Relaxed structures from a DFT study of an ordered monolayer of the amine C4H11N (R-NH2 → RNH2*, R = butyl) on bare Co(0001)

They can include metastable forms, forms that only their symmetry keeps from distorting, and reference structures, such as a clean host or a free molecule. Many lattices were held, and may come from another functional. Learned potentials proposed many of the starting structures, and made any amorphous part.

A slab (8 C, 28 Co, 22 H and 2 N atoms, net moment 45.5 μB), relaxed in rev-vdW-DF2 with the first 14 atoms held:
60
Lattice="-8.6217 -2.1333 0 0 -4.2666 0 0 0 30" pbc="T T F"
Co -6.158 -4.978 1
Co -3.695 -4.978 1
Co -7.39 -2.844 1
Co -4.927 -2.844 1
Co -2.463 -2.844 1
Co 0 -2.844 1
Co -1.232 -0.711 1
Co -7.39 -5.689 3.001
Co -6.158 -3.556 3.001
Co -3.695 -3.555 3.001
Co -1.232 -3.555 3.001
Co -4.927 -1.422 3.001
Co -2.463 -1.422 3.001
Co 0 -1.422 3.001
Co -8.617 -4.982 5.006
Co -6.146 -4.954 5.046
Co -3.67 -4.989 5.05
Co -4.941 -2.853 5.048
Co -7.366 -2.847 5.047
Co -2.464 -2.823 5.039
Co -1.248 -0.717 5.046
Co -7.414 -5.676 6.939
Co -3.695 -3.546 6.939
Co -1.199 -3.541 6.933
Co -4.93 -1.41 6.947
Co -0.003 -1.415 6.932
Co -6.154 -3.548 7.129
Co -2.458 -1.434 7.129
H -1.789 -4.505 9.156
N -6.491 -3.465 9.242
H -7.366 -2.916 9.21
N -2.342 -1.105 9.237
H -6.746 -4.42 9.525
H -3.295 -0.822 9.494
H -5.206 -1.9 9.699
H -0.84 -2.435 9.827
H -4.613 -3.495 10.16
C -5.516 -2.858 10.161
C -1.75 -1.98 10.267
H -2.459 -2.802 10.461
H -0.671 -0.448 11.324
C -6.027 -2.639 11.584
H -6.917 -1.979 11.552
C -1.414 -1.234 11.558
H -2.319 -0.705 11.916
H -6.376 -3.601 12.009
H -4.616 -5.34 12.054
H -8.583 -4.769 12.327
H -4.081 -2.69 12.526
C -4.966 -2.025 12.499
C -0.88 -2.128 12.676
H -1.61 -2.931 12.879
H -8.459 -2.713 13.813
H -6.326 -5.353 13.927
C -5.463 -1.774 13.923
C -0.589 -1.37 13.97
H -5.784 -2.712 14.403
H -1.502 -0.887 14.359
H -4.677 -1.327 14.553
H -0.21 -2.043 14.755

A slab (8 C, 28 Co, 22 H and 2 N atoms, net moment 45.5 μB), relaxed in rev-vdW-DF2 with the first 14 atoms held:
60
Lattice="-8.6217 -2.1333 0 0 -4.2666 0 0 0 30" pbc="T T F"
Co -6.158 -4.978 1
Co -3.695 -4.978 1
Co -7.39 -2.844 1
Co -4.927 -2.844 1
Co -2.463 -2.844 1
Co 0 -2.844 1
Co -1.232 -0.711 1
Co -7.39 -5.689 3.001
Co -6.158 -3.556 3.001
Co -3.695 -3.555 3.001
Co -1.232 -3.555 3.001
Co -4.927 -1.422 3.001
Co -2.463 -1.422 3.001
Co 0 -1.422 3.001
Co -6.151 -4.98 5.008
Co -3.686 -4.954 5.048
Co -7.404 -2.849 5.045
Co -4.901 -2.843 5.047
Co -0.002 -2.821 5.045
Co -1.206 -0.72 5.045
Co -2.476 -2.854 5.05
Co -7.357 -5.682 6.93
Co -6.14 -3.554 6.927
Co -1.211 -3.552 6.946
Co -2.448 -1.415 6.939
Co -4.94 -1.411 6.957
Co -8.62 -3.558 7.137
Co -3.7 -3.546 7.124
N -8.158 -3.505 9.232
H -7.645 -2.609 9.248
H -7.439 -4.243 9.276
N -3.552 -3.498 9.252
H -2.672 -2.965 9.287
H -3.325 -4.468 9.502
H -5.01 -2.051 9.665
C -4.56 -2.93 10.169
H -1.308 -0.771 10.162
H -5.372 -3.673 10.265
H -0.889 -2.485 10.377
C -0.469 -1.461 10.366
H -3.218 -1.772 11.398
C -3.997 -2.545 11.538
H -7.966 -2.26 11.624
C -8.436 -3.26 11.706
H -7.608 -3.972 11.889
H -5.61 -5.458 12.027
H -3.483 -3.418 11.988
C -5.06 -2.024 12.508
H -5.805 -2.818 12.686
H -1.599 -0.433 12.702
C -0.768 -1.136 12.899
H -1.231 -2.136 12.997
H -3.773 -4.999 13.717
C -4.49 -1.558 13.849
H -8.26 -6.145 14.145
C -0.077 -0.755 14.209
H -7.881 -3.589 14.446
H -3.96 -2.378 14.361
H -5.287 -5.472 14.523
H -0.779 -0.763 15.057

A slab (8 C, 28 Co, 22 H and 2 N atoms, net moment 45.5 μB), relaxed in rev-vdW-DF2 with the first 14 atoms held:
60
Lattice="-8.6217 -2.1333 0 0 -4.2666 0 0 0 30" pbc="T T F"
Co -6.158 -4.978 1
Co -3.695 -4.978 1
Co -7.39 -2.844 1
Co -4.927 -2.844 1
Co -2.463 -2.844 1
Co 0 -2.844 1
Co -1.232 -0.711 1
Co -7.39 -5.689 3.001
Co -6.158 -3.556 3.001
Co -3.695 -3.555 3.001
Co -1.232 -3.555 3.001
Co -4.927 -1.422 3.001
Co -2.463 -1.422 3.001
Co 0 -1.422 3.001
Co -8.613 -4.953 5.048
Co -6.131 -4.987 5.046
Co -3.707 -4.979 5.05
Co -7.406 -2.855 5.042
Co -4.925 -2.822 5.048
Co -2.462 -2.846 5.012
Co -1.21 -0.717 5.043
Co -7.39 -5.695 6.931
Co -6.165 -3.551 6.941
Co -1.25 -3.568 6.933
Co -2.465 -1.428 6.938
Co -3.677 -3.547 6.953
Co -4.911 -1.413 7.122
Co -0.003 -1.412 7.135
N -0.215 -1.788 9.234
H -5.837 -4.919 9.298
H -8.279 -4.786 9.259
H -1.199 -2.086 9.286
N -5.023 -1.283 9.261
H -3.485 -4.176 9.592
H -5.343 -2.213 9.557
C -3.929 -5.049 10.111
H -7.531 -2.53 10.091
H -3.142 -1.56 10.117
H -0.632 -4.386 10.422
C -8.479 -3.037 10.356
C -4.349 -4.683 11.534
H -5.154 -3.92 11.487
H -7.574 -4.58 11.551
C -8.324 -3.778 11.683
H -2.752 -3.266 11.851
H -0.653 -2.159 11.928
H -4.792 -1.299 12.037
C -3.189 -4.141 12.37
H -2.388 -0.636 12.413
H -6.978 -2.348 12.582
C -7.906 -2.887 12.853
H -0.05 -4.241 13.012
C -3.598 -3.747 13.789
H -4.377 -2.967 13.777
H -6.898 -4.423 14.032
C -7.685 -3.66 14.152
H -4.003 -4.61 14.341
H -2.743 -3.357 14.364
H -8.605 -4.18 14.469
H -7.382 -2.991 14.972

A slab (4 C, 16 Co, 11 H and 1 N atoms, net moment 26.3 μB), relaxed in rev-vdW-DF2 with the first 8 atoms held:
32
Lattice="-4.9267 0 0 0 -4.2666 0 0 0 30" pbc="T T F"
Co -2.463 -2.844 1
Co 0 -2.844 1
Co -3.695 -0.711 1
Co -1.232 -0.711 1
Co -3.695 -3.555 3.001
Co -1.232 -3.555 3.001
Co -2.463 -1.422 3.001
Co 0 -1.422 3.001
Co -4.924 -2.852 5.013
Co -2.465 -2.825 5.049
Co -3.674 -0.717 5.05
Co -1.249 -0.721 5.047
Co -1.209 -3.556 6.938
Co -4.92 -1.429 6.939
Co -3.709 -3.554 6.955
Co -2.464 -1.422 7.123
N -2.264 -1.398 9.241
H -1.495 -0.719 9.339
H -1.869 -2.321 9.462
H -3.877 -0.162 9.717
H -4.127 -1.88 10.054
C -3.387 -1.062 10.138
C -2.985 -0.824 11.593
H -2.219 -0.024 11.631
H -4.663 -3.806 12.034
H -2.5 -1.732 12.006
H -4.926 -1.235 12.457
C -4.17 -0.427 12.475
C -3.77 -0.129 13.92
H -3.033 -3.577 13.965
H -3.314 -1.012 14.397
H -4.639 -4.099 14.529

A slab (4 C, 16 Co, 11 H and 1 N atoms, net moment 26.7 μB), relaxed in rev-vdW-DF2 with the first 8 atoms held:
32
Lattice="2.4633 4.2666 0 -4.9267 0 0 0 0 30" pbc="T T F"
Co -2.463 1.422 1
Co 0 1.422 1
Co -1.232 3.555 1
Co 1.232 3.555 1
Co -3.695 0.711 3.001
Co -1.232 0.711 3.001
Co -2.463 2.844 3.001
Co 0 2.844 3.001
Co -2.476 1.416 5.045
Co 0.015 1.417 5.044
Co -1.232 3.572 5.047
Co 1.234 3.557 5.013
Co -1.231 0.707 6.935
Co -2.468 2.84 6.945
Co 0 2.847 6.943
Co -3.692 0.715 7.112
N -3.803 0.644 9.225
H -1.941 4.085 9.346
H 0.575 1.466 9.506
H 0.511 4.008 9.502
H -2.004 1.459 9.901
C -2.566 0.512 10.014
C -2.758 0.145 11.483
H 1.612 3.418 11.63
H -0.902 3.487 11.551
H -3.333 0.932 12.008
H -0.815 0.848 12.113
C 1.044 4.19 12.185
C 0.904 3.776 13.647
H 0.324 2.842 13.74
H 1.886 3.609 14.117
H -2.084 0.284 14.231

A slab (4 C, 16 Co, 11 H and 1 N atoms, net moment 26.3 μB), relaxed in rev-vdW-DF2 with the first 8 atoms held:
32
Lattice="-4.9267 0 0 0 -4.2666 0 0 0 30" pbc="T T F"
Co -2.463 -2.844 1
Co 0 -2.844 1
Co -3.695 -0.711 1
Co -1.232 -0.711 1
Co -3.695 -3.555 3.001
Co -1.232 -3.555 3.001
Co -2.463 -1.422 3.001
Co 0 -1.422 3.001
Co -2.463 -2.85 5.011
Co 0 -2.826 5.047
Co -3.71 -0.72 5.042
Co -1.214 -0.72 5.044
Co -3.677 -3.567 6.935
Co -1.252 -3.565 6.941
Co -2.458 -1.433 6.946
Co -0.001 -1.411 7.103
H -3.923 -2.156 9.237
N -4.841 -1.692 9.184
H -0.633 -2.417 9.31
H -4.204 -4.161 10.018
H -1.034 -0.188 10.085
C -0.045 -0.66 10.224
H -3 -2.334 11.275
C -4.81 -1.197 11.649
H -0.55 -2.069 11.79
H -2.729 -0.691 11.866
C -3.372 -1.581 11.998
H -0.234 -0.427 12.365
C -3.226 -2.121 13.419
H -3.83 -3.033 13.562
H -2.181 -2.372 13.657
H -3.567 -1.38 14.16

A slab (4 C, 20 Co, 11 H and 1 N atoms, net moment 32.8 μB), relaxed in rev-vdW-DF2 with the first 10 atoms held:
36
Lattice="-6.1583 -2.1333 0 0 -4.2666 0 0 0 30" pbc="T T F"
Co -3.695 -4.978 1
Co -4.927 -2.844 1
Co -2.463 -2.844 1
Co 0 -2.844 1
Co -1.232 -0.711 1
Co -4.927 -5.689 3.001
Co -3.695 -3.555 3.001
Co -1.232 -3.555 3.001
Co -2.463 -1.422 3.001
Co 0 -1.422 3.001
Co -6.157 -4.982 5.026
Co -4.929 -2.85 5.022
Co -2.46 -2.828 5.048
Co -3.673 -4.994 5.059
Co -1.25 -0.723 5.061
Co -3.72 -3.547 6.938
Co -4.951 -5.694 6.956
Co -6.137 -3.56 6.97
Co -1.217 -3.55 6.951
Co -2.459 -1.422 7.125
H -3.581 -5.066 9.229
N -2.654 -1.246 9.233
H -1.244 -3.958 9.338
H -2.78 -2.178 9.642
H -0.103 -1.889 9.772
C -1.681 -4.716 10.02
H -5.173 -1.976 10.537
C -0.573 -1.312 10.595
H -2.19 -4.184 10.846
C -5.674 -2.599 11.301
H -1.009 -2.041 11.304
H -4.193 -4.192 11.412
H -0.006 -4.029 11.997
C -4.647 -3.43 12.065
H -3.838 -2.801 12.473
H -5.114 -3.963 12.909

A slab (4 C, 20 Co, 11 H and 1 N atoms, net moment 32.7 μB), relaxed in rev-vdW-DF2 with the first 10 atoms held:
36
Lattice="-6.1583 -2.1333 0 0 -4.2666 0 0 0 30" pbc="T T F"
Co -3.695 -4.978 1
Co -4.927 -2.844 1
Co -2.463 -2.844 1
Co 0 -2.844 1
Co -1.232 -0.711 1
Co -4.927 -5.689 3.001
Co -3.695 -3.555 3.001
Co -1.232 -3.555 3.001
Co -2.463 -1.422 3.001
Co 0 -1.422 3.001
Co -4.924 -2.83 5.046
Co -2.456 -2.849 5.025
Co -1.236 -0.716 5.024
Co -6.138 -4.995 5.053
Co -3.709 -4.993 5.053
Co -3.677 -3.562 6.942
Co -0.02 -1.428 6.935
Co -1.255 -3.564 6.966
Co -2.441 -1.428 6.97
Co -4.923 -5.683 7.102
N -4.963 -5.849 9.176
H -5.71 -2.277 9.282
H -4.075 -2.042 9.415
H -6.067 -4.159 9.646
H -4.322 -4.058 10.004
C -5.207 -4.708 10.073
H -1.945 -2.582 10.385
H -0.65 -0.365 11.066
C -1.904 -2.922 11.436
C -5.482 -5.11 11.524
H -2.802 -3.533 11.624
C -0.641 -3.74 11.716
H -4.639 -5.728 11.888
H -1.961 -2.036 12.089
H -5.49 -4.199 12.151
H -0.678 -4.126 12.75

A slab (4 C, 20 Co, 11 H and 1 N atoms, net moment 32.8 μB), relaxed in rev-vdW-DF2 with the first 10 atoms held:
36
Lattice="-6.1583 -2.1333 0 0 -4.2666 0 0 0 30" pbc="T T F"
Co -3.695 -4.978 1
Co -4.927 -2.844 1
Co -2.463 -2.844 1
Co 0 -2.844 1
Co -1.232 -0.711 1
Co -4.927 -5.689 3.001
Co -3.695 -3.555 3.001
Co -1.232 -3.555 3.001
Co -2.463 -1.422 3.001
Co 0 -1.422 3.001
Co -3.698 -4.986 5.019
Co -4.921 -2.848 5.025
Co -2.436 -2.863 5.056
Co -0.015 -2.858 5.064
Co -1.225 -0.694 5.055
Co -3.719 -3.564 6.946
Co -2.48 -1.433 6.935
Co -4.907 -5.697 6.976
Co -6.146 -3.558 6.959
Co -1.22 -3.549 7.146
H -1.565 -4.767 9.331
N -1.527 -3.742 9.254
H -2.506 -3.421 9.293
H -4.896 -5.336 9.624
H -5.422 -2.6 10.325
H -0.784 -2.073 10.278
C -0.763 -3.171 10.383
C -5.478 -5.77 10.463
H -2.808 -1.07 11.133
H -1.269 -3.41 11.338
C -4.871 -5.379 11.812
H -3.298 -2.612 11.866
C -3.408 -1.518 11.942
H -4.971 -4.286 11.953
H -5.459 -5.843 12.626
H -2.973 -1.203 12.904
